Relaxed structures from a DFT study of an ordered alloy with As on 1 of 32 Si sites in Si (Fd-3m); neutral Si31As cell of symmetry I-43m, in shear on (111) along [11-2]

They can include metastable forms, forms that only their symmetry keeps from distorting, and reference structures, such as a clean host or a free molecule. Many lattices were held, and may come from another functional.

The crystal with its guest (Si31As), relaxed in r2SCAN with the lattice free:
{"group": "I-43m", "cell": {"a": 10.88}, "sites": [["As", "2a", 0, 0, 0], ["Si", "6b", 0, 0, 0.5], ["Si", "8c", 0.1287, 0.1287, 0.1287], ["Si", "24g", 0.0014, 0.2506, 0.7494], ["Si", "24g", 0.1247, 0.3749, 0.3749]]}

The crystal with its guest (Si31As), relaxed in r2SCAN with its shear strain held at 1.4% and its other strains free:
{"group": "Cm", "cell": {"a": 10.797, "b": 15.409, "c": 9.424, "beta": 124.78}, "sites": [["As", "2a", 0.0003, 0, 0.0002], ["Si", "2a", 0.0003, 0.5, 0.0002], ["Si", "2a", 0.2482, 0.5, 0.4988], ["Si", "2a", 0.2495, 0.5, 0.2498], ["Si", "2a", 0.2496, 0, 0.5015], ["Si", "2a", 0.2573, 0, 0.2575], ["Si", "2a", 0.4995, 0, 0.7499], ["Si", "2a", 0.4996, 0.5, 0.7423], ["Si", "4b", 0.0016, 0.2506, 0.0001], ["Si", "4b", 0.1238, 0.3754, 0.7482], ["Si", "4b", 0.1245, 0.3749, 0.4994], ["Si", "4b", 0.1249, 0.1251, 0.5002], ["Si", "4b", 0.1262, 0.126, 0.751], ["Si", "4b", 0.2499, 0.2502, 0.25], ["Si", "4b", 0.2503, 0.25, 0.5002], ["Si", "4b", 0.3711, 0.3713, 0.9998], ["Si", "4b", 0.375, 0.125, 0.9998], ["Si", "4b", 0.3754, 0.126, 0.2493], ["Si", "4b", 0.3757, 0.3754, 0.252], ["Si", "4b", 0.4997, 0.2498, 0.7497]]}

The crystal with its guest (Si31As), relaxed in r2SCAN with its shear strain held at 3.5% and its other strains free:
{"group": "Cm", "cell": {"a": 10.671, "b": 15.443, "c": 9.432, "beta": 124.07}, "sites": [["As", "2a", 0.001, 0, 0.0004], ["Si", "2a", 0.0006, 0.5, 0.0003], ["Si", "2a", 0.2484, 0.5, 0.4986], ["Si", "2a", 0.249, 0.5, 0.2495], ["Si", "2a", 0.2501, 0, 0.5021], ["Si", "2a", 0.2572, 0, 0.2579], ["Si", "2a", 0.499, 0.5, 0.7418], ["Si", "2a", 0.4992, 0, 0.7499], ["Si", "4b", 0.0019, 0.2507, 0.0003], ["Si", "4b", 0.1241, 0.3749, 0.4992], ["Si", "4b", 0.1243, 0.3755, 0.7485], ["Si", "4b", 0.1245, 0.125, 0.5001], ["Si", "4b", 0.1264, 0.1259, 0.7512], ["Si", "4b", 0.2495, 0.2503, 0.2497], ["Si", "4b", 0.2506, 0.25, 0.5003], ["Si", "4b", 0.3708, 0.3714, 0.9996], ["Si", "4b", 0.3745, 0.125, 0.9997], ["Si", "4b", 0.3757, 0.126, 0.2495], ["Si", "4b", 0.376, 0.3755, 0.2521], ["Si", "4b", 0.4994, 0.2497, 0.7496]]}

The crystal with its guest (Si31As), relaxed in r2SCAN with its shear strain held at 7% and its other strains free:
{"group": "Cm", "cell": {"a": 10.463, "b": 15.48, "c": 9.472, "beta": 123.02}, "sites": [["As", "2a", 0.002, 0, 0.0004], ["Si", "2a", 0.0012, 0.5, 0.0004], ["Si", "2a", 0.248, 0.5, 0.2489], ["Si", "2a", 0.2487, 0.5, 0.4979], ["Si", "2a", 0.2512, 0, 0.503], ["Si", "2a", 0.2565, 0, 0.2585], ["Si", "2a", 0.4977, 0.5, 0.7411], ["Si", "2a", 0.4987, 0, 0.7504], ["Si", "4b", 0.0025, 0.2508, 0.0003], ["Si", "4b", 0.1234, 0.375, 0.499], ["Si", "4b", 0.1239, 0.125, 0.5003], ["Si", "4b", 0.1252, 0.3756, 0.7487], ["Si", "4b", 0.1269, 0.1259, 0.7512], ["Si", "4b", 0.2487, 0.2504, 0.2495], ["Si", "4b", 0.2513, 0.25, 0.5004], ["Si", "4b", 0.3705, 0.3716, 0.9996], ["Si", "4b", 0.3736, 0.1248, 0.9996], ["Si", "4b", 0.3762, 0.1259, 0.2496], ["Si", "4b", 0.3768, 0.3756, 0.252], ["Si", "4b", 0.4989, 0.2496, 0.7497]]}

The crystal with its guest (Si31As), relaxed in r2SCAN with its shear strain held at 10.5% and its other strains free:
{"group": "Cm", "cell": {"a": 10.26, "b": 15.501, "c": 9.518, "beta": 122.0}, "sites": [["As", "2a", 0.0033, 0, 0.0003], ["Si", "2a", 0.0019, 0.5, 0.0004], ["Si", "2a", 0.247, 0.5, 0.2484], ["Si", "2a", 0.2491, 0.5, 0.4973], ["Si", "2a", 0.2522, 0, 0.5036], ["Si", "2a", 0.2557, 0, 0.2586], ["Si", "2a", 0.4967, 0.5, 0.7408], ["Si", "2a", 0.4982, 0, 0.7507], ["Si", "4b", 0.0032, 0.2508, 0.0004], ["Si", "4b", 0.1226, 0.375, 0.4988], ["Si", "4b", 0.1232, 0.125, 0.5003], ["Si", "4b", 0.1262, 0.3757, 0.7488], ["Si", "4b", 0.1276, 0.1259, 0.7512], ["Si", "4b", 0.2479, 0.2504, 0.2495], ["Si", "4b", 0.252, 0.25, 0.5004], ["Si", "4b", 0.3699, 0.372, 0.9997], ["Si", "4b", 0.3727, 0.1248, 0.9995], ["Si", "4b", 0.3768, 0.1259, 0.2495], ["Si", "4b", 0.3777, 0.3757, 0.2519], ["Si", "4b", 0.4981, 0.2496, 0.7497]]}

The crystal with its guest (Si31As), relaxed in r2SCAN with its shear strain held at 14% and its other strains free:
{"group": "Cm", "cell": {"a": 10.051, "b": 15.539, "c": 9.564, "beta": 120.99}, "sites": [["As", "2a", 0.0045, 0, 0.0004], ["Si", "2a", 0.0026, 0.5, 0.0004], ["Si", "2a", 0.2462, 0.5, 0.2482], ["Si", "2a", 0.2495, 0.5, 0.497], ["Si", "2a", 0.2529, 0, 0.504], ["Si", "2a", 0.2553, 0, 0.2588], ["Si", "2a", 0.496, 0.5, 0.7406], ["Si", "2a", 0.4976, 0, 0.7508], ["Si", "4b", 0.0038, 0.2507, 0.0004], ["Si", "4b", 0.1218, 0.375, 0.4987], ["Si", "4b", 0.1225, 0.125, 0.5003], ["Si", "4b", 0.127, 0.3757, 0.749], ["Si", "4b", 0.1283, 0.1259, 0.7514], ["Si", "4b", 0.2472, 0.2505, 0.2494], ["Si", "4b", 0.2527, 0.25, 0.5005], ["Si", "4b", 0.3693, 0.3722, 0.9996], ["Si", "4b", 0.372, 0.1248, 0.9995], ["Si", "4b", 0.3774, 0.126, 0.2494], ["Si", "4b", 0.3783, 0.3757, 0.2518], ["Si", "4b", 0.4974, 0.2495, 0.7498]]}

The crystal with its guest (Si31As), relaxed in r2SCAN with its shear strain held at 17.5% and its other strains free:
{"group": "Cm", "cell": {"a": 9.839, "b": 15.583, "c": 9.618, "beta": 120.08}, "sites": [["As", "2a", 0.0058, 0, 0.0005], ["Si", "2a", 0.0033, 0.5, 0.0004], ["Si", "2a", 0.2455, 0.5, 0.2482], ["Si", "2a", 0.2501, 0.5, 0.4968], ["Si", "2a", 0.2538, 0, 0.5043], ["Si", "2a", 0.255, 0, 0.2591], ["Si", "2a", 0.4956, 0.5, 0.7407], ["Si", "2a", 0.497, 0, 0.7511], ["Si", "4b", 0.0043, 0.2507, 0.0003], ["Si", "4b", 0.1211, 0.375, 0.4988], ["Si", "4b", 0.1217, 0.125, 0.5003], ["Si", "4b", 0.1277, 0.3757, 0.749], ["Si", "4b", 0.129, 0.1259, 0.7513], ["Si", "4b", 0.2464, 0.2505, 0.2494], ["Si", "4b", 0.2532, 0.25, 0.5003], ["Si", "4b", 0.3685, 0.3726, 0.9996], ["Si", "4b", 0.3713, 0.1248, 0.9996], ["Si", "4b", 0.3781, 0.126, 0.2494], ["Si", "4b", 0.3789, 0.3758, 0.2516], ["Si", "4b", 0.4966, 0.2495, 0.7497]]}

The crystal with its guest (Si31As), relaxed in r2SCAN with its shear strain held at 21% and its other strains free:
{"group": "Cm", "cell": {"a": 9.618, "b": 15.645, "c": 9.671, "beta": 119.2}, "sites": [["As", "2a", 0.4928, 0.5, 0.9994], ["Si", "2a", 0.0035, 0.5, 0.2482], ["Si", "2a", 0.005, 0, 0.2595], ["Si", "2a", 0.245, 0.5, 0.4952], ["Si", "2a", 0.2453, 0.5, 0.7405], ["Si", "2a", 0.2492, 0, 0.5036], ["Si", "2a", 0.2554, 0, 0.7521], ["Si", "2a", 0.4962, 0, 0.9995], ["Si", "4b", 0.0042, 0.2506, 0.2504], ["Si", "4b", 0.1204, 0.1242, 0.7485], ["Si", "4b", 0.1213, 0.374, 0.7505], ["Si", "4b", 0.1296, 0.3752, 0.0005], ["Si", "4b", 0.1321, 0.1272, 0.0003], ["Si", "4b", 0.2463, 0.25, 0.4998], ["Si", "4b", 0.2543, 0.2494, 0.7506], ["Si", "4b", 0.3706, 0.3741, 0.2489], ["Si", "4b", 0.3715, 0.1242, 0.2509], ["Si", "4b", 0.379, 0.3751, 0.4997], ["Si", "4b", 0.3796, 0.125, 0.5011], ["Si", "4b", 0.4951, 0.2493, 0.9998]]}

The crystal with its guest (Si31As), relaxed in r2SCAN with its shear strain held at 24.5% and its other strains free:
{"group": "Cm", "cell": {"a": 9.391, "b": 15.717, "c": 9.723, "beta": 118.37}, "sites": [["As", "2a", 0.4912, 0.5, 0.9997], ["Si", "2a", 0.0041, 0.5, 0.2481], ["Si", "2a", 0.0059, 0, 0.2601], ["Si", "2a", 0.2439, 0.5, 0.4949], ["Si", "2a", 0.2459, 0.5, 0.7403], ["Si", "2a", 0.2486, 0, 0.5043], ["Si", "2a", 0.2564, 0, 0.7525], ["Si", "2a", 0.4957, 0, 0.9996], ["Si", "4b", 0.0047, 0.2506, 0.2502], ["Si", "4b", 0.1197, 0.1242, 0.7488], ["Si", "4b", 0.1208, 0.374, 0.7505], ["Si", "4b", 0.1305, 0.3752, 0.0004], ["Si", "4b", 0.1327, 0.1269, 0.0003], ["Si", "4b", 0.2457, 0.2501, 0.4996], ["Si", "4b", 0.2548, 0.2493, 0.7504], ["Si", "4b", 0.37, 0.3741, 0.2489], ["Si", "4b", 0.3706, 0.1242, 0.2507], ["Si", "4b", 0.3798, 0.3752, 0.4997], ["Si", "4b", 0.3804, 0.1249, 0.5011], ["Si", "4b", 0.4943, 0.2494, 0.9996]]}

The crystal with its guest (Si31As), relaxed in r2SCAN with its shear strain held at 28% and its other strains free:
{"group": "Cm", "cell": {"a": 9.165, "b": 15.787, "c": 9.779, "beta": 117.58}, "sites": [["As", "2a", 0.4893, 0.5, 0.0001], ["Si", "2a", 0.0047, 0.5, 0.2479], ["Si", "2a", 0.0071, 0, 0.261], ["Si", "2a", 0.2429, 0.5, 0.4945], ["Si", "2a", 0.2466, 0.5, 0.7399], ["Si", "2a", 0.2483, 0, 0.5052], ["Si", "2a", 0.2574, 0, 0.7529], ["Si", "2a", 0.4954, 0, 0.9999], ["Si", "4b", 0.0055, 0.2508, 0.25], ["Si", "4b", 0.1188, 0.1241, 0.7492], ["Si", "4b", 0.1203, 0.374, 0.7505], ["Si", "4b", 0.1316, 0.3751, 0.0002], ["Si", "4b", 0.1331, 0.1267, 0.0002], ["Si", "4b", 0.2449, 0.2501, 0.4995], ["Si", "4b", 0.2555, 0.2491, 0.75], ["Si", "4b", 0.3694, 0.1242, 0.2504], ["Si", "4b", 0.3696, 0.374, 0.249], ["Si", "4b", 0.3808, 0.3752, 0.4996], ["Si", "4b", 0.3814, 0.1249, 0.501], ["Si", "4b", 0.4933, 0.2493, 0.9996]]}

The crystal with its guest (Si31As), relaxed in r2SCAN with its shear strain held at 31.5% and its other strains free:
{"group": "Cm", "cell": {"a": 8.939, "b": 15.842, "c": 9.844, "beta": 116.88}, "sites": [["As", "2a", 0.0133, 0, 0], ["Si", "2a", 0.005, 0.5, 0.0001], ["Si", "2a", 0.2417, 0.5, 0.2466], ["Si", "2a", 0.2523, 0.5, 0.4936], ["Si", "2a", 0.2524, 0, 0.2611], ["Si", "2a", 0.2588, 0, 0.5066], ["Si", "2a", 0.4911, 0.5, 0.7385], ["Si", "2a", 0.4949, 0, 0.7531], ["Si", "4b", 0.0076, 0.2506, 0.0002], ["Si", "4b", 0.1174, 0.3751, 0.4988], ["Si", "4b", 0.1184, 0.1248, 0.5009], ["Si", "4b", 0.1307, 0.126, 0.7507], ["Si", "4b", 0.1321, 0.376, 0.7494], ["Si", "4b", 0.2434, 0.2511, 0.2498], ["Si", "4b", 0.256, 0.25, 0.5002], ["Si", "4b", 0.3662, 0.3736, 0], ["Si", "4b", 0.3669, 0.1251, 0.9998], ["Si", "4b", 0.3801, 0.126, 0.2494], ["Si", "4b", 0.3827, 0.3759, 0.2508], ["Si", "4b", 0.4936, 0.2489, 0.7501]]}

The crystal with its guest (Si31As), relaxed in r2SCAN with its shear strain held at 35% and its other strains free:
{"group": "Cm", "cell": {"a": 8.714, "b": 15.893, "c": 9.893, "beta": 115.99}, "sites": [["As", "2a", 0.4841, 0.5, 0.9999], ["Si", "2a", 0.0057, 0.5, 0.2465], ["Si", "2a", 0.0114, 0, 0.2617], ["Si", "2a", 0.2396, 0.5, 0.4926], ["Si", "2a", 0.2468, 0, 0.507], ["Si", "2a", 0.2496, 0.5, 0.7382], ["Si", "2a", 0.2594, 0, 0.7536], ["Si", "2a", 0.4941, 0, 0.9999], ["Si", "4b", 0.0076, 0.2513, 0.25], ["Si", "4b", 0.1155, 0.1239, 0.7493], ["Si", "4b", 0.1193, 0.374, 0.7507], ["Si", "4b", 0.1346, 0.1263, 0], ["Si", "4b", 0.1346, 0.375, 0.0001], ["Si", "4b", 0.2428, 0.25, 0.5], ["Si", "4b", 0.2577, 0.2486, 0.7502], ["Si", "4b", 0.366, 0.124, 0.2505], ["Si", "4b", 0.3686, 0.3741, 0.2492], ["Si", "4b", 0.3828, 0.3752, 0.4988], ["Si", "4b", 0.3841, 0.1248, 0.5015], ["Si", "4b", 0.4911, 0.2492, 0]]}

The crystal with its guest (Si31As), relaxed in r2SCAN with its shear strain held at 42% and its other strains free:
{"group": "Cm", "cell": {"a": 8.281, "b": 15.973, "c": 9.968, "beta": 113.78}, "sites": [["As", "2a", 0.4796, 0.5, 0.9997], ["Si", "2a", 0.0069, 0.5, 0.2465], ["Si", "2a", 0.0162, 0, 0.2628], ["Si", "2a", 0.236, 0.5, 0.491], ["Si", "2a", 0.2448, 0, 0.5077], ["Si", "2a", 0.2538, 0.5, 0.7382], ["Si", "2a", 0.2616, 0, 0.7547], ["Si", "2a", 0.4914, 0, 0.9995], ["Si", "4b", 0.0108, 0.2518, 0.2504], ["Si", "4b", 0.1114, 0.1239, 0.7488], ["Si", "4b", 0.1175, 0.3739, 0.7506], ["Si", "4b", 0.1369, 0.1263, 0.0001], ["Si", "4b", 0.1386, 0.375, 0.0008], ["Si", "4b", 0.2393, 0.2501, 0.4993], ["Si", "4b", 0.261, 0.2481, 0.7506], ["Si", "4b", 0.3614, 0.124, 0.2498], ["Si", "4b", 0.3667, 0.374, 0.2488], ["Si", "4b", 0.386, 0.3752, 0.4991], ["Si", "4b", 0.3878, 0.1251, 0.5023], ["Si", "4b", 0.4873, 0.2489, 0.9994]]}

The crystal with its guest (Si31As), relaxed in r2SCAN with its shear strain held at 45.5% and its other strains free:
{"group": "Cm", "cell": {"a": 8.071, "b": 15.958, "c": 10.005, "beta": 112.55}, "sites": [["As", "2a", 0.477, 0.5, 0.9993], ["Si", "2a", 0.0089, 0.5, 0.2474], ["Si", "2a", 0.0189, 0, 0.2631], ["Si", "2a", 0.2333, 0.5, 0.4907], ["Si", "2a", 0.243, 0, 0.507], ["Si", "2a", 0.2563, 0.5, 0.7389], ["Si", "2a", 0.2641, 0, 0.7548], ["Si", "2a", 0.4887, 0, 0.999], ["Si", "4b", 0.0136, 0.2518, 0.2511], ["Si", "4b", 0.1086, 0.1239, 0.748], ["Si", "4b", 0.1149, 0.3737, 0.7505], ["Si", "4b", 0.1399, 0.1261, 0], ["Si", "4b", 0.1408, 0.3747, 0.0018], ["Si", "4b", 0.2368, 0.2504, 0.4987], ["Si", "4b", 0.2638, 0.248, 0.751], ["Si", "4b", 0.3578, 0.1241, 0.2489], ["Si", "4b", 0.3644, 0.374, 0.2484], ["Si", "4b", 0.389, 0.3753, 0.4996], ["Si", "4b", 0.391, 0.1253, 0.5029], ["Si", "4b", 0.4843, 0.2492, 0.9989]]}

The crystal with its guest (Si31As), relaxed in r2SCAN with its shear strain held at 38.5% and its other strains free:
{"group": "Cm", "cell": {"a": 8.491, "b": 15.952, "c": 9.925, "beta": 114.89}, "sites": [["As", "2a", 0.4821, 0.5, 0], ["Si", "2a", 0.0062, 0.5, 0.2463], ["Si", "2a", 0.0136, 0, 0.2625], ["Si", "2a", 0.2378, 0.5, 0.4917], ["Si", "2a", 0.2465, 0, 0.5076], ["Si", "2a", 0.2514, 0.5, 0.7381], ["Si", "2a", 0.2602, 0, 0.754], ["Si", "2a", 0.4928, 0, 0.9995], ["Si", "4b", 0.0091, 0.2515, 0.2502], ["Si", "4b", 0.1134, 0.124, 0.749], ["Si", "4b", 0.1185, 0.374, 0.7506], ["Si", "4b", 0.1356, 0.1263, 0.0001], ["Si", "4b", 0.1366, 0.375, 0.0005], ["Si", "4b", 0.2412, 0.25, 0.4997], ["Si", "4b", 0.2592, 0.2484, 0.7504], ["Si", "4b", 0.364, 0.124, 0.2502], ["Si", "4b", 0.3677, 0.3741, 0.2491], ["Si", "4b", 0.384, 0.3752, 0.4989], ["Si", "4b", 0.3859, 0.125, 0.5018], ["Si", "4b", 0.4895, 0.249, 0.9997]]}

The crystal with its guest (Si31As), relaxed in PBEsol with the lattice free:
{"group": "I-43m", "cell": {"a": 10.871}, "sites": [["As", "2a", 0, 0, 0], ["Si", "6b", 0, 0, 0.5], ["Si", "8c", 0.1287, 0.1287, 0.8713], ["Si", "24g", 0.0015, 0.2505, 0.2505], ["Si", "24g", 0.1246, 0.3749, 0.6251]]}

The crystal with its guest (Si31As), relaxed in PBEsol with its shear strain held at 1.4% and its other strains free:
{"group": "Cm", "cell": {"a": 10.787, "b": 15.397, "c": 9.416, "beta": 124.78}, "sites": [["As", "2a", 0.0004, 0, 0.0002], ["Si", "2a", 0.0003, 0.5, 0.0002], ["Si", "2a", 0.2481, 0.5, 0.4989], ["Si", "2a", 0.2494, 0, 0.5015], ["Si", "2a", 0.2494, 0.5, 0.2499], ["Si", "2a", 0.2572, 0, 0.2574], ["Si", "2a", 0.4993, 0, 0.7498], ["Si", "2a", 0.4996, 0.5, 0.7424], ["Si", "4b", 0.0018, 0.2506, 0.0001], ["Si", "4b", 0.1237, 0.3755, 0.7481], ["Si", "4b", 0.1244, 0.3749, 0.4993], ["Si", "4b", 0.1249, 0.1251, 0.5004], ["Si", "4b", 0.1262, 0.126, 0.7512], ["Si", "4b", 0.25, 0.2503, 0.25], ["Si", "4b", 0.2503, 0.25, 0.5002], ["Si", "4b", 0.3711, 0.3714, 0.9998], ["Si", "4b", 0.3751, 0.1251, 0.9998], ["Si", "4b", 0.3753, 0.126, 0.2492], ["Si", "4b", 0.3758, 0.3755, 0.2522], ["Si", "4b", 0.4997, 0.2497, 0.7496]]}

The crystal with its guest (Si31As), relaxed in PBEsol with its shear strain held at 3.5% and its other strains free:
{"group": "Cm", "cell": {"a": 10.662, "b": 15.431, "c": 9.423, "beta": 124.07}, "sites": [["As", "2a", 0.001, 0, 0.0004], ["Si", "2a", 0.0006, 0.5, 0.0004], ["Si", "2a", 0.2483, 0.5, 0.4987], ["Si", "2a", 0.2489, 0.5, 0.2495], ["Si", "2a", 0.25, 0, 0.5021], ["Si", "2a", 0.257, 0, 0.2576], ["Si", "2a", 0.499, 0, 0.7498], ["Si", "2a", 0.4991, 0.5, 0.742], ["Si", "4b", 0.0021, 0.2507, 0.0003], ["Si", "4b", 0.1239, 0.3749, 0.4991], ["Si", "4b", 0.1242, 0.3756, 0.7484], ["Si", "4b", 0.1245, 0.1251, 0.5002], ["Si", "4b", 0.1265, 0.126, 0.7513], ["Si", "4b", 0.2495, 0.2503, 0.2498], ["Si", "4b", 0.2506, 0.25, 0.5003], ["Si", "4b", 0.3708, 0.3715, 0.9996], ["Si", "4b", 0.3746, 0.125, 0.9996], ["Si", "4b", 0.3757, 0.126, 0.2494], ["Si", "4b", 0.3761, 0.3756, 0.2522], ["Si", "4b", 0.4994, 0.2497, 0.7495]]}

The crystal with its guest (Si31As), relaxed in PBEsol with its shear strain held at 7% and its other strains free:
{"group": "Cm", "cell": {"a": 10.451, "b": 15.472, "c": 9.463, "beta": 123.03}, "sites": [["As", "2a", 0.0022, 0, 0.0006], ["Si", "2a", 0.0012, 0.5, 0.0004], ["Si", "2a", 0.2479, 0.5, 0.249], ["Si", "2a", 0.2486, 0.5, 0.498], ["Si", "2a", 0.2511, 0, 0.503], ["Si", "2a", 0.2565, 0, 0.2583], ["Si", "2a", 0.4978, 0.5, 0.7415], ["Si", "2a", 0.4986, 0, 0.7503], ["Si", "4b", 0.0027, 0.2507, 0.0003], ["Si", "4b", 0.1232, 0.3749, 0.4988], ["Si", "4b", 0.1239, 0.125, 0.5004], ["Si", "4b", 0.1252, 0.3757, 0.7486], ["Si", "4b", 0.1271, 0.126, 0.7514], ["Si", "4b", 0.2488, 0.2504, 0.2496], ["Si", "4b", 0.2513, 0.25, 0.5003], ["Si", "4b", 0.3704, 0.3717, 0.9996], ["Si", "4b", 0.3737, 0.1249, 0.9995], ["Si", "4b", 0.3762, 0.126, 0.2493], ["Si", "4b", 0.3769, 0.3757, 0.2521], ["Si", "4b", 0.4988, 0.2496, 0.7495]]}

The crystal with its guest (Si31As), relaxed in PBEsol with its shear strain held at 10.5% and its other strains free:
{"group": "Cm", "cell": {"a": 10.248, "b": 15.488, "c": 9.512, "beta": 122.02}, "sites": [["As", "2a", 0.0033, 0, 0.0003], ["Si", "2a", 0.002, 0.5, 0.0004], ["Si", "2a", 0.2469, 0.5, 0.2486], ["Si", "2a", 0.2492, 0.5, 0.4975], ["Si", "2a", 0.2521, 0, 0.5035], ["Si", "2a", 0.2555, 0, 0.2582], ["Si", "2a", 0.4968, 0.5, 0.7411], ["Si", "2a", 0.4979, 0, 0.7506], ["Si", "4b", 0.0035, 0.2507, 0.0004], ["Si", "4b", 0.1223, 0.375, 0.4987], ["Si", "4b", 0.1231, 0.125, 0.5004], ["Si", "4b", 0.1262, 0.3757, 0.7487], ["Si", "4b", 0.1278, 0.126, 0.7514], ["Si", "4b", 0.2478, 0.2505, 0.2495], ["Si", "4b", 0.2522, 0.25, 0.5004], ["Si", "4b", 0.3697, 0.372, 0.9997], ["Si", "4b", 0.3727, 0.1249, 0.9995], ["Si", "4b", 0.3769, 0.126, 0.2494], ["Si", "4b", 0.3778, 0.3757, 0.2521], ["Si", "4b", 0.498, 0.2495, 0.7497]]}

The crystal with its guest (Si31As), relaxed in PBEsol with its shear strain held at 14% and its other strains free:
{"group": "Cm", "cell": {"a": 10.037, "b": 15.524, "c": 9.555, "beta": 121.02}, "sites": [["As", "2a", 0.0046, 0, 0.0004], ["Si", "2a", 0.0028, 0.5, 0.0004], ["Si", "2a", 0.246, 0.5, 0.2483], ["Si", "2a", 0.2498, 0.5, 0.4972], ["Si", "2a", 0.253, 0, 0.5039], ["Si", "2a", 0.2549, 0, 0.2583], ["Si", "2a", 0.4962, 0.5, 0.741], ["Si", "2a", 0.4972, 0, 0.7507], ["Si", "4b", 0.0041, 0.2507, 0.0004], ["Si", "4b", 0.1215, 0.375, 0.4987], ["Si", "4b", 0.1223, 0.125, 0.5003], ["Si", "4b", 0.1271, 0.3758, 0.7488], ["Si", "4b", 0.1286, 0.126, 0.7515], ["Si", "4b", 0.247, 0.2505, 0.2494], ["Si", "4b", 0.2529, 0.25, 0.5005], ["Si", "4b", 0.369, 0.3723, 0.9996], ["Si", "4b", 0.372, 0.1248, 0.9995], ["Si", "4b", 0.3776, 0.126, 0.2494], ["Si", "4b", 0.3786, 0.3758, 0.252], ["Si", "4b", 0.4972, 0.2495, 0.7497]]}

The crystal with its guest (Si31As), relaxed in PBEsol with its shear strain held at 17.5% and its other strains free:
{"group": "Cm", "cell": {"a": 9.818, "b": 15.573, "c": 9.605, "beta": 120.1}, "sites": [["As", "2a", 0.006, 0, 0.0005], ["Si", "2a", 0.0035, 0.5, 0.0005], ["Si", "2a", 0.2451, 0.5, 0.2481], ["Si", "2a", 0.2503, 0.5, 0.4968], ["Si", "2a", 0.254, 0, 0.5043], ["Si", "2a", 0.2546, 0, 0.2587], ["Si", "2a", 0.4956, 0.5, 0.7408], ["Si", "2a", 0.4966, 0, 0.7511], ["Si", "4b", 0.0047, 0.2506, 0.0004], ["Si", "4b", 0.1207, 0.375, 0.4987], ["Si", "4b", 0.1214, 0.125, 0.5004], ["Si", "4b", 0.1279, 0.3758, 0.7489], ["Si", "4b", 0.1293, 0.126, 0.7515], ["Si", "4b", 0.2462, 0.2506, 0.2494], ["Si", "4b", 0.2535, 0.25, 0.5004], ["Si", "4b", 0.3682, 0.3726, 0.9996], ["Si", "4b", 0.3712, 0.1249, 0.9995], ["Si", "4b", 0.3783, 0.1261, 0.2493], ["Si", "4b", 0.3793, 0.3758, 0.2518], ["Si", "4b", 0.4964, 0.2495, 0.7497]]}

The crystal with its guest (Si31As), relaxed in PBEsol with its shear strain held at 21% and its other strains free:
{"group": "Cm", "cell": {"a": 9.588, "b": 15.642, "c": 9.649, "beta": 119.22}, "sites": [["As", "2a", 0.4926, 0.5, 0.9995], ["Si", "2a", 0.0041, 0.5, 0.2485], ["Si", "2a", 0.0051, 0, 0.2592], ["Si", "2a", 0.2449, 0.5, 0.4954], ["Si", "2a", 0.246, 0.5, 0.7412], ["Si", "2a", 0.2489, 0, 0.5036], ["Si", "2a", 0.2559, 0, 0.7522], ["Si", "2a", 0.496, 0, 0.9995], ["Si", "4b", 0.0044, 0.2506, 0.2504], ["Si", "4b", 0.12, 0.1242, 0.7483], ["Si", "4b", 0.121, 0.374, 0.7507], ["Si", "4b", 0.1298, 0.375, 0.0006], ["Si", "4b", 0.1326, 0.1272, 0.0003], ["Si", "4b", 0.2458, 0.25, 0.4996], ["Si", "4b", 0.2545, 0.2494, 0.7505], ["Si", "4b", 0.3702, 0.374, 0.2487], ["Si", "4b", 0.3712, 0.1242, 0.2509], ["Si", "4b", 0.3794, 0.3751, 0.4996], ["Si", "4b", 0.3801, 0.125, 0.5013], ["Si", "4b", 0.4944, 0.2495, 0.9996]]}

The crystal with its guest (Si31As), relaxed in PBEsol with its shear strain held at 24.5% and its other strains free:
{"group": "Cm", "cell": {"a": 9.356, "b": 15.716, "c": 9.695, "beta": 118.38}, "sites": [["As", "2a", 0.4908, 0.5, 0.9994], ["Si", "2a", 0.0047, 0.5, 0.2481], ["Si", "2a", 0.0061, 0, 0.2596], ["Si", "2a", 0.2437, 0.5, 0.4949], ["Si", "2a", 0.2465, 0.5, 0.7407], ["Si", "2a", 0.2483, 0, 0.5043], ["Si", "2a", 0.2569, 0, 0.7525], ["Si", "2a", 0.4956, 0, 0.9996], ["Si", "4b", 0.0052, 0.2508, 0.2503], ["Si", "4b", 0.1191, 0.1242, 0.7485], ["Si", "4b", 0.1204, 0.3739, 0.7506], ["Si", "4b", 0.1308, 0.3749, 0.0005], ["Si", "4b", 0.1332, 0.1269, 0.0003], ["Si", "4b", 0.2452, 0.2501, 0.4997], ["Si", "4b", 0.2553, 0.2492, 0.7505], ["Si", "4b", 0.3697, 0.374, 0.2489], ["Si", "4b", 0.3701, 0.1241, 0.2508], ["Si", "4b", 0.3802, 0.3751, 0.4995], ["Si", "4b", 0.381, 0.1249, 0.5013], ["Si", "4b", 0.4936, 0.2495, 0.9997]]}

The crystal with its guest (Si31As), relaxed in PBEsol with its shear strain held at 28% and its other strains free:
{"group": "Cm", "cell": {"a": 9.13, "b": 15.758, "c": 9.753, "beta": 117.61}, "sites": [["As", "2a", 0.4882, 0.5, 0.9997], ["Si", "2a", 0.0052, 0.5, 0.2474], ["Si", "2a", 0.0079, 0, 0.2603], ["Si", "2a", 0.242, 0.5, 0.494], ["Si", "2a", 0.2476, 0, 0.5054], ["Si", "2a", 0.2478, 0.5, 0.74], ["Si", "2a", 0.2581, 0, 0.7531], ["Si", "2a", 0.4952, 0, 0.9998], ["Si", "4b", 0.0063, 0.251, 0.2502], ["Si", "4b", 0.1177, 0.1241, 0.7489], ["Si", "4b", 0.1198, 0.374, 0.7506], ["Si", "4b", 0.1323, 0.3748, 0.0003], ["Si", "4b", 0.1338, 0.1266, 0.0001], ["Si", "4b", 0.2442, 0.25, 0.4997], ["Si", "4b", 0.2564, 0.249, 0.7502], ["Si", "4b", 0.3684, 0.1241, 0.2506], ["Si", "4b", 0.3691, 0.374, 0.249], ["Si", "4b", 0.3814, 0.3752, 0.4993], ["Si", "4b", 0.3823, 0.1249, 0.5013], ["Si", "4b", 0.4924, 0.2496, 0.9998]]}
